Relaxed structures from a DFT study of SiCl2CH3 adsorbed on Si-terminated TiSi(210) (axes b < c < a)

They can include metastable forms and reference structures, such as a clean host or a free molecule. Learned potentials proposed many of the starting structures, and made any amorphous part.

A slab (CCl2H3Si33Ti32), relaxed in rev-vdW-DF2 with the first 36 atoms held:
71
Lattice="10.9641 0 0 -4.5495 8.8918 0 0 0 25" pbc="T T F"
Si -0.157 1.901 6
Si 4.657 3.206 6
Si -2.432 6.347 6
Si 2.382 7.652 6
Ti 2.087 3.151 6.142
Ti 6.984 4.295 6.142
Ti -0.188 7.597 6.142
Ti 4.709 8.741 6.142
Ti 1.447 0.019 6.636
Ti 6.344 1.162 6.636
Ti -0.828 4.465 6.636
Ti 4.069 5.608 6.636
Si 3.774 1.107 6.778
Si 8.588 2.413 6.778
Si 1.499 5.553 6.778
Si 6.313 6.859 6.778
Si 8.401 0.67 8.426
Si 2.251 1.975 8.426
Si 6.126 5.116 8.426
Si -0.024 6.421 8.426
Ti -0.319 1.92 8.568
Ti 4.578 3.064 8.568
Ti -2.594 6.366 8.568
Ti 2.303 7.51 8.568
Ti 7.73 3.234 9.062
Ti 1.663 4.377 9.062
Ti 5.455 7.68 9.062
Ti -0.612 8.823 9.062
Si 6.182 1.181 9.204
Si -0.907 4.322 9.204
Si 3.907 5.627 9.204
Si -3.182 8.768 9.204
Si -0.155 0.744 10.852
Si 3.72 3.885 10.852
Si -2.43 5.19 10.852
Si 1.445 8.331 10.852
Ti 8.233 0.684 11.048
Ti 2.171 1.832 11.026
Ti 5.961 5.152 11.023
Ti -0.108 6.275 11.033
Ti 5.324 1.997 11.484
Ti -0.736 3.137 11.494
Ti 3.056 6.459 11.516
Ti -3.02 7.595 11.504
Si 1.518 4.362 11.613
Si -0.759 8.799 11.616
Si 7.644 3.117 11.652
Si 5.361 7.578 11.699
Ti 3.567 3.946 13.345
Ti -0.215 0.677 13.36
Si 6.122 3.912 13.364
Ti -2.519 5.091 13.355
Ti 1.311 8.399 13.351
Si 1.315 2.746 13.502
Si -0.964 7.193 13.52
Si 3.903 8.404 13.555
Ti 2.928 0.844 13.747
Ti 0.663 5.292 13.755
Ti 7.844 1.974 13.95
Ti 5.624 6.325 13.982
Si 5.181 1.875 14.141
Si -0.901 3.222 14.144
Si 2.929 6.327 14.18
Si -3.192 7.707 14.151
Si 7.897 4.845 15.78
Cl 7.574 2.684 16.431
Cl 5.814 5.589 16.382
H -1.151 5.002 17.328
C -2.156 5.45 17.315
H -2.053 6.545 17.262
H 8.279 5.179 18.239

A slab (CCl2H3Si33Ti32), relaxed in rev-vdW-DF2 with the first 36 atoms held:
71
Lattice="10.9641 0 0 -4.5495 8.8918 0 0 0 25" pbc="T T F"
Si -0.157 1.901 6
Si 4.657 3.206 6
Si -2.432 6.347 6
Si 2.382 7.652 6
Ti 2.087 3.151 6.142
Ti 6.984 4.295 6.142
Ti -0.188 7.597 6.142
Ti 4.709 8.741 6.142
Ti 1.447 0.019 6.636
Ti 6.344 1.162 6.636
Ti -0.828 4.465 6.636
Ti 4.069 5.608 6.636
Si 3.774 1.107 6.778
Si 8.588 2.413 6.778
Si 1.499 5.553 6.778
Si 6.313 6.859 6.778
Si 8.401 0.67 8.426
Si 2.251 1.975 8.426
Si 6.126 5.116 8.426
Si -0.024 6.421 8.426
Ti -0.319 1.92 8.568
Ti 4.578 3.064 8.568
Ti -2.594 6.366 8.568
Ti 2.303 7.51 8.568
Ti 7.73 3.234 9.062
Ti 1.663 4.377 9.062
Ti 5.455 7.68 9.062
Ti -0.612 8.823 9.062
Si 6.182 1.181 9.204
Si -0.907 4.322 9.204
Si 3.907 5.627 9.204
Si -3.182 8.768 9.204
Si -0.155 0.744 10.852
Si 3.72 3.885 10.852
Si -2.43 5.19 10.852
Si 1.445 8.331 10.852
Ti 8.23 0.69 11.03
Ti 2.177 1.83 11.035
Ti 5.962 5.136 11.044
Ti -0.106 6.267 11.027
Ti -0.723 3.137 11.438
Ti 5.327 1.998 11.513
Ti 3.046 6.458 11.519
Ti -3.016 7.59 11.502
Si 5.35 7.582 11.631
Si -0.753 8.794 11.621
Si 7.637 3.118 11.67
Si 1.519 4.378 11.673
Ti -0.181 0.626 13.338
Ti 3.606 3.934 13.36
Ti -2.488 5.066 13.357
Ti 1.317 8.383 13.357
Si 1.359 2.715 13.505
Si 6.166 3.925 13.508
Si -0.952 7.163 13.489
Si 3.906 8.387 13.521
Ti 2.95 0.81 13.772
Ti 5.598 6.359 13.78
Ti 7.861 1.937 13.962
Si -0.892 3.103 13.972
Ti 0.643 5.243 13.969
Si 5.211 1.859 14.191
Si 2.967 6.304 14.202
Si -3.189 7.633 14.163
Si -2.308 4.795 15.836
Cl -0.083 5.061 16.44
Cl 8.084 2.64 16.461
H 6.843 5.525 17.351
C 7.942 5.602 17.383
H -2.744 6.666 17.401
H 8.306 5.114 18.298

A slab (CCl2H3Si33Ti32), relaxed in rev-vdW-DF2 with the first 36 atoms held:
71
Lattice="10.9641 0 0 -4.5495 8.8918 0 0 0 25" pbc="T T F"
Si -0.157 1.901 6
Si 4.657 3.206 6
Si -2.432 6.347 6
Si 2.382 7.652 6
Ti 2.087 3.151 6.142
Ti 6.984 4.295 6.142
Ti -0.188 7.597 6.142
Ti 4.709 8.741 6.142
Ti 1.447 0.019 6.636
Ti 6.344 1.162 6.636
Ti -0.828 4.465 6.636
Ti 4.069 5.608 6.636
Si 3.774 1.107 6.778
Si 8.588 2.413 6.778
Si 1.499 5.553 6.778
Si 6.313 6.859 6.778
Si 8.401 0.67 8.426
Si 2.251 1.975 8.426
Si 6.126 5.116 8.426
Si -0.024 6.421 8.426
Ti -0.319 1.92 8.568
Ti 4.578 3.064 8.568
Ti -2.594 6.366 8.568
Ti 2.303 7.51 8.568
Ti 7.73 3.234 9.062
Ti 1.663 4.377 9.062
Ti 5.455 7.68 9.062
Ti -0.612 8.823 9.062
Si 6.182 1.181 9.204
Si -0.907 4.322 9.204
Si 3.907 5.627 9.204
Si -3.182 8.768 9.204
Si -0.155 0.744 10.852
Si 3.72 3.885 10.852
Si -2.43 5.19 10.852
Si 1.445 8.331 10.852
Ti 8.237 0.689 11.03
Ti 2.178 1.82 11.024
Ti 5.954 5.136 11.034
Ti -0.109 6.278 11.054
Ti 5.327 1.999 11.491
Ti -0.748 3.143 11.493
Ti 3.044 6.452 11.497
Ti -3.014 7.594 11.508
Si 7.626 3.133 11.62
Si 1.524 4.354 11.621
Si 5.35 7.574 11.628
Si -0.757 8.812 11.69
Ti -0.217 0.607 13.348
Si 1.274 2.7 13.419
Ti 3.582 3.862 13.379
Ti -2.469 5.067 13.351
Ti 1.339 8.32 13.353
Si 6.199 3.902 13.51
Si -0.966 7.171 13.549
Si 3.909 8.338 13.526
Ti 7.892 1.887 13.751
Ti 0.654 5.258 13.777
Ti 5.592 6.326 13.776
Ti 2.952 0.872 13.99
Si 5.338 1.786 14.115
Si -0.922 3.161 14.178
Si 2.97 6.247 14.164
Si -3.218 7.589 14.169
Si 3.226 3.422 15.891
Cl 2.719 1.198 16.397
H 0.857 3.953 16.516
C 1.846 4.126 16.974
Cl 4.923 3.638 17.147
H 2.009 5.21 17.081
H 1.849 3.671 17.975
